Relaxed surfaces of AgLa4O7 (P-1)

Miller indices refer to the conventional cell with roughly a = 7.0 Å, b = 8.3 Å, c = 9.4 Å, alpha = 90.0°, beta = 131.1°, gamma = 72.7°. A slab's termination, or an adsorbate's site, needn't be the most stable one. Unless it was free, the lattice is the bulk crystal's, which may come from another functional.

A (10-1) slab (8 Ag, 32 La and 56 O atoms), relaxed in r2SCAN:
96
Lattice="8.3323 0 0 3.837 13.748 0 0 0 28.1122" pbc="T T F"
O 4.149 2.232 7.97
O 8.213 2.179 8.002
O 5.965 9.053 8.002
O 10.233 9.106 7.97
La 6.165 1.191 8.401
La 3.917 8.065 8.401
La 2.043 1.131 8.473
La 8.128 8.005 8.473
O 9.8 6.147 8.782
O 7.553 13.021 8.782
O 6.433 5.95 8.858
O 4.185 12.824 8.858
La 8.24 4.198 9.27
La 5.992 11.072 9.27
La 4.156 4.126 9.38
La 10.241 11 9.38
O 2.045 3.085 9.749
O 8.129 9.959 9.749
O 6.147 2.927 9.844
O 3.9 9.801 9.844
O 3.986 6.56 10.412
O 10.071 13.434 10.412
Ag 4.144 0.001 10.7
Ag 6.069 6.861 10.705
Ag 10.229 6.875 10.7
Ag 12.154 13.734 10.705
O 2.055 0.325 10.943
O 8.14 7.199 10.943
O 4.093 3.74 11.709
O 8.235 3.884 11.651
O 10.178 10.614 11.709
O 5.988 10.758 11.651
La 1.95 2.639 12.139
La 8.035 9.513 12.139
La 6.201 2.673 12.279
La 3.953 9.547 12.279
O 8.037 0.859 12.638
O 5.79 7.733 12.638
O 4.425 0.673 12.723
O 2.177 7.547 12.723
La 4.012 5.742 12.945
La 10.096 12.616 12.945
La 8.28 5.774 13.02
La 6.032 12.648 13.02
O 1.96 4.647 13.478
O 8.045 11.521 13.478
O 6.181 4.845 13.617
O 3.933 11.719 13.617
O 2.035 1.903 14.496
O 8.12 8.777 14.496
O 6.256 2.101 14.634
O 4.008 8.975 14.634
La 8.269 0.974 15.092
La 6.021 7.848 15.092
La 4.204 1.006 15.168
La 10.289 7.88 15.168
O 3.791 6.074 15.389
O 9.876 12.948 15.389
O 8.511 5.888 15.474
O 6.263 12.762 15.474
La 2.015 4.074 15.833
La 8.1 10.948 15.833
La 6.266 4.108 15.973
La 4.018 10.982 15.973
O 4.123 3.008 16.404
O 10.208 9.882 16.404
O 8.313 2.863 16.461
O 6.065 9.737 16.461
O 6.161 6.423 17.169
O 3.913 13.297 17.169
Ag 4.072 6.746 17.413
Ag 8.231 6.761 17.407
Ag 5.984 13.635 17.407
Ag 10.156 13.62 17.413
O 4.23 0.187 17.7
O 1.982 7.061 17.7
O 2.069 3.821 18.269
O 8.153 10.695 18.269
O 6.171 3.662 18.363
O 3.924 10.536 18.363
La 4.06 2.621 18.733
La 10.145 9.495 18.733
La 8.309 2.549 18.842
La 6.061 9.423 18.842
O 6.748 0.6 19.331
O 1.783 0.797 19.254
O 4.5 7.474 19.331
O 7.868 7.671 19.254
La 6.173 5.616 19.64
La 3.925 12.49 19.64
La 2.051 5.557 19.711
La 8.136 12.431 19.711
O 4.067 4.516 20.142
O 8.335 4.569 20.111
O 6.088 11.443 20.111
O 10.152 11.39 20.142

A (01-1) slab (12 Ag, 48 La and 84 O atoms), relaxed in r2SCAN:
144
Lattice="7.0053 0 0 -0.3191 24.3318 0 0 0 29.0917" pbc="T T F"
O 1.456 22.537 7.364
La 3.712 22.386 7.786
O 6.408 8.235 7.884
O 2.904 20.339 7.948
Ag 0.724 24.311 7.892
La 0.22 10.337 7.968
O 5.17 10.674 8.578
O 6.373 18.609 8.634
O 2.912 6.436 8.656
La 0.609 20.63 8.681
La 4.18 8.526 8.825
O 0.524 1.42 9.218
O 1.726 9.078 9.235
O 5.224 21.259 9.16
La 0.691 6.964 9.341
La 4.156 19.101 9.409
O 4 13.576 9.48
O 3.831 23.798 9.672
O 6.264 3.981 9.825
Ag 1.212 3.237 9.93
La 4.046 5.012 9.928
O 0.581 11.682 9.852
O 2.649 16.111 9.884
La 0.438 17.166 9.983
Ag 4.583 15.391 10.057
La 5.399 1.569 10.218
O 3.171 2.615 10.336
O 5.373 6.964 10.275
La 1.8 13.696 10.3
O 1.786 19.138 10.307
O 6.542 14.869 10.43
La 5.167 11.829 10.701
O 0.641 21.893 10.732
O 1.699 4.946 10.947
O 5.033 17.179 10.908
La 1.628 24.133 10.867
O 4.064 9.537 10.975
La 5.194 22.305 11.319
La 1.743 10.113 11.427
O 6.571 0.076 11.647
O 2.846 12.176 11.764
O 4.235 20.002 11.813
O 0.782 7.673 11.878
La 1.871 20.529 12.199
O 2.957 22.655 12.239
O 5.509 2.669 12.309
Ag 2.506 6.523 12.274
La 5.417 8.257 12.273
O 6.501 10.342 12.292
Ag 5.908 18.741 12.286
La 6.64 4.766 12.363
O 1.856 14.827 12.395
La 2.981 16.928 12.402
O 4.246 5.327 12.501
O 0.591 17.475 12.529
O 2.172 0.903 12.915
O 5.474 13.024 12.971
La 3.272 3.028 13.141
La 6.592 15.126 13.144
O -0.24 20.252 13.644
La 6.818 1.24 13.734
O 0.893 3.412 13.791
O 3.326 7.942 13.751
La 3.16 13.391 13.784
O 4.24 15.593 13.804
O 5.269 22.719 14.209
O 6.681 6.107 14.341
O 1.815 10.426 14.29
La 6.541 11.509 14.327
O 3.053 18.389 14.276
La 2.978 23.738 14.338
Ag 0.192 22.044 14.513
Ag 3.751 9.77 14.579
O 4.587 1.375 14.75
La 0.965 8.076 14.753
O 0.89 13.425 14.816
La 4.408 20.306 14.765
O 2.128 21.389 14.801
O 5.68 9.095 14.882
O 3.369 4.07 15.301
O 6.708 16.221 15.288
La 0.783 18.423 15.307
O 0.617 23.872 15.34
La 4.449 6.242 15.357
O 4.183 11.562 15.448
La 4.357 16.689 15.948
La 0.991 4.454 15.95
O 5.475 18.79 16.121
O 2.09 6.58 16.177
O 0.017 2.156 16.59
O 3.352 14.34 16.562
La 4.627 2.716 16.729
La 0.962 14.886 16.69
O 2.087 16.988 16.697
Ag 1.757 0.96 16.818
O 5.759 4.813 16.782
Ag 5.04 13.074 16.806
O 4.448 21.472 16.8
La 5.531 23.557 16.819
O 0.986 9.159 16.852
La 2.072 11.285 16.892
O 3.161 24.141 17.214
O 6.713 11.812 17.279
O 1.097 19.638 17.328
O 4.696 7.406 17.445
La 2.2 21.701 17.665
La 5.754 9.509 17.773
O 2.564 2.536 18.144
O -0.121 22.277 18.116
La 2.315 7.681 18.225
O 5.915 14.635 18.184
O 3.302 9.921 18.359
La 5.782 19.985 18.391
O 4.407 16.945 18.662
O 5.894 0.518 18.816
O 1.091 4.867 18.756
O 2.157 12.676 18.784
La 2.144 18.118 18.792
La 5.869 5.913 18.874
Ag 6.366 16.423 19.035
La 3.505 14.648 19.109
La 0.216 2.47 19.164
Ag 3.05 4.245 19.162
O 1.294 15.703 19.208
O 3.362 20.132 19.24
O 5.004 3.501 19.267
O 0.113 8.016 19.42
O -0.057 18.238 19.612
La 6.792 12.713 19.683
La 3.571 0.518 19.75
O 3.738 6.062 19.874
O 5.725 10.555 19.931
O 2.218 22.736 19.856
La -0.237 23.288 20.267
O 1.351 1.046 20.436
La 3.334 11.184 20.411
O 4.575 13.205 20.458
O 5.778 21.14 20.514
O 1.04 11.475 21.143
La 3.723 21.477 21.124
Ag 3.219 7.503 21.199
O 4.54 23.579 21.208
La 0.231 9.428 21.306
O 2.487 9.277 21.728

A (10-3) slab (16 Ag, 64 La and 112 O atoms), relaxed in r2SCAN:
192
Lattice="8.3323 0 0 3.6436 30.256 0 0 0 27.796" pbc="T T F"
O 1.779 1.975 8.214
O 3.601 17.103 8.214
O 3.689 5.495 8.504
O 3.65 12.121 8.491
O 5.511 20.623 8.504
O 5.471 27.249 8.491
O 1.662 8.868 8.684
O 5.788 8.854 8.663
O 3.483 23.996 8.684
O 7.61 23.982 8.663
La 3.626 3.296 9.08
O 7.847 12.067 9.073
La 5.448 18.424 9.08
O 9.668 27.195 9.073
La 8.118 2.941 9.268
La 7.889 9.61 9.329
La 3.717 9.816 9.298
La 9.94 18.069 9.268
La 9.711 24.738 9.329
La 5.539 24.944 9.298
Ag 1.809 0.422 9.431
Ag 5.931 0.496 9.422
La 5.611 6.551 9.357
La 1.681 12.939 9.387
La 5.64 12.956 9.366
Ag 3.63 15.55 9.431
Ag 7.752 15.624 9.422
La 7.433 21.679 9.357
La 3.503 28.067 9.387
La 7.462 28.084 9.366
O 3.83 0.321 9.517
La 1.862 6.606 9.533
O 5.652 15.449 9.517
La 3.684 21.734 9.533
O 8.077 0.39 9.563
O 6.003 3.919 9.589
O 9.899 15.518 9.563
O 7.825 19.047 9.589
O 1.54 4.221 9.917
O 3.362 19.349 9.917
O 7.902 7.231 10.027
O 9.724 22.359 10.027
O 3.74 7.7 10.428
O 5.562 22.828 10.428
O 3.64 13.981 10.75
O 5.461 29.109 10.75
O 1.955 11.129 10.831
O 3.777 26.257 10.831
O 5.386 11.211 10.856
O 7.208 26.339 10.856
O 7.729 14.307 11.224
O 9.551 29.435 11.224
O 3.77 2.908 11.401
O 5.592 18.036 11.401
O 7.98 2.806 11.535
O 9.802 17.934 11.535
O 5.741 6.172 11.686
O 7.563 21.3 11.686
O 7.879 9.717 11.826
O 9.7 24.845 11.826
O 1.727 6.212 12.114
O 3.549 21.34 12.114
La 5.85 3.813 12.176
La 7.671 18.941 12.176
La 3.904 0.452 12.325
La 1.74 3.731 12.316
La 7.762 12.253 12.3
La 5.726 15.58 12.325
La 3.562 18.859 12.316
La 9.584 27.381 12.3
La 7.871 0.435 12.354
La 7.813 7.191 12.371
Ag 1.578 9.737 12.376
Ag 5.733 9.733 12.375
La 9.693 15.563 12.354
La 9.635 22.319 12.371
Ag 3.4 24.865 12.376
Ag 7.555 24.861 12.375
La 3.621 12.249 12.477
La 5.443 27.377 12.477
La 3.835 7.173 12.661
La 5.657 22.301 12.661
O 3.599 9.717 12.905
O 5.421 24.845 12.905
O 1.74 1.32 12.955
O 5.719 13.222 13.033
O 9.818 13.186 12.982
O 3.562 16.448 12.955
O 7.541 28.35 13.033
O 11.64 28.314 12.982
O 5.858 1.575 13.157
O 7.68 16.703 13.157
O 4.127 4.986 13.81
O 5.949 20.114 13.81
O 7.63 5.239 13.907
O 6.012 8.247 13.889
O 9.452 20.367 13.907
O 7.834 23.375 13.889
O 1.183 8.5 13.986
O 3.005 23.628 13.986
O 7.785 11.911 14.639
O 9.606 27.039 14.639
O 3.824 0.3 14.814
O 7.923 0.264 14.763
O 3.57 12.166 14.841
O 5.646 15.428 14.814
O 9.745 15.392 14.763
O 5.392 27.294 14.841
O 1.711 3.769 14.891
O 3.533 18.897 14.891
La 1.475 6.312 15.135
La 3.297 21.44 15.135
La 1.689 1.236 15.319
La 3.511 16.364 15.319
Ag 3.732 3.749 15.42
Ag 7.909 3.753 15.421
La 5.83 6.295 15.425
La 5.771 13.05 15.442
Ag 5.554 18.877 15.42
Ag 9.731 18.881 15.421
La 7.651 21.423 15.425
La 7.593 28.178 15.442
La 5.881 1.233 15.496
La 3.57 9.754 15.48
La 9.738 13.034 15.471
La 7.702 16.361 15.496
La 5.392 24.882 15.48
La 11.56 28.162 15.471
La 7.793 9.673 15.62
La 9.615 24.801 15.62
O 3.583 7.274 15.682
O 5.405 22.402 15.682
O 5.764 3.768 15.97
O 7.586 18.896 15.97
O 7.901 7.313 16.11
O 9.723 22.441 16.11
O 5.662 10.68 16.261
O 7.484 25.808 16.261
O 1.54 10.578 16.395
O 3.362 25.706 16.395
O 7.735 14.307 16.572
O 9.557 29.435 16.572
O 8.256 2.275 16.94
O 10.078 17.403 16.94
O 3.355 2.356 16.965
O 3.492 14.633 17.046
O 5.177 17.484 16.965
O 5.314 29.761 17.046
O 1.57 5.786 17.368
O 3.392 20.914 17.368
O 5.74 6.254 17.769
O 7.562 21.382 17.769
O 3.77 9.264 17.879
O 5.592 24.392 17.879
O 7.64 9.567 18.207
O 5.566 13.096 18.233
O 9.461 24.695 18.207
O 7.387 28.224 18.233
La 3.448 6.879 18.263
O 9.812 13.165 18.279
La 5.27 22.007 18.263
O 11.634 28.293 18.279
La 3.629 0.546 18.409
La 8.002 0.53 18.43
La 8.032 6.935 18.439
Ag 7.712 12.99 18.374
Ag 3.502 13.063 18.365
La 5.451 15.674 18.409
La 9.824 15.658 18.43
La 9.853 22.063 18.439
Ag 9.534 28.118 18.374
Ag 5.323 28.191 18.365
La 1.593 3.67 18.498
La 5.754 3.876 18.466
La 5.524 10.544 18.528
La 3.415 18.798 18.498
La 7.575 19.004 18.466
La 7.346 25.672 18.528
O 5.796 1.418 18.723
La 1.684 10.189 18.716
O 7.618 16.546 18.723
La 3.506 25.317 18.716
O 3.649 4.618 19.112
O 7.854 4.632 19.133
O 5.47 19.746 19.112
O 9.676 19.76 19.133
O 1.661 1.365 19.305
O 1.621 7.99 19.292
O 3.482 16.493 19.305
O 3.443 23.118 19.292
O 3.531 11.51 19.582
O 5.353 26.638 19.582
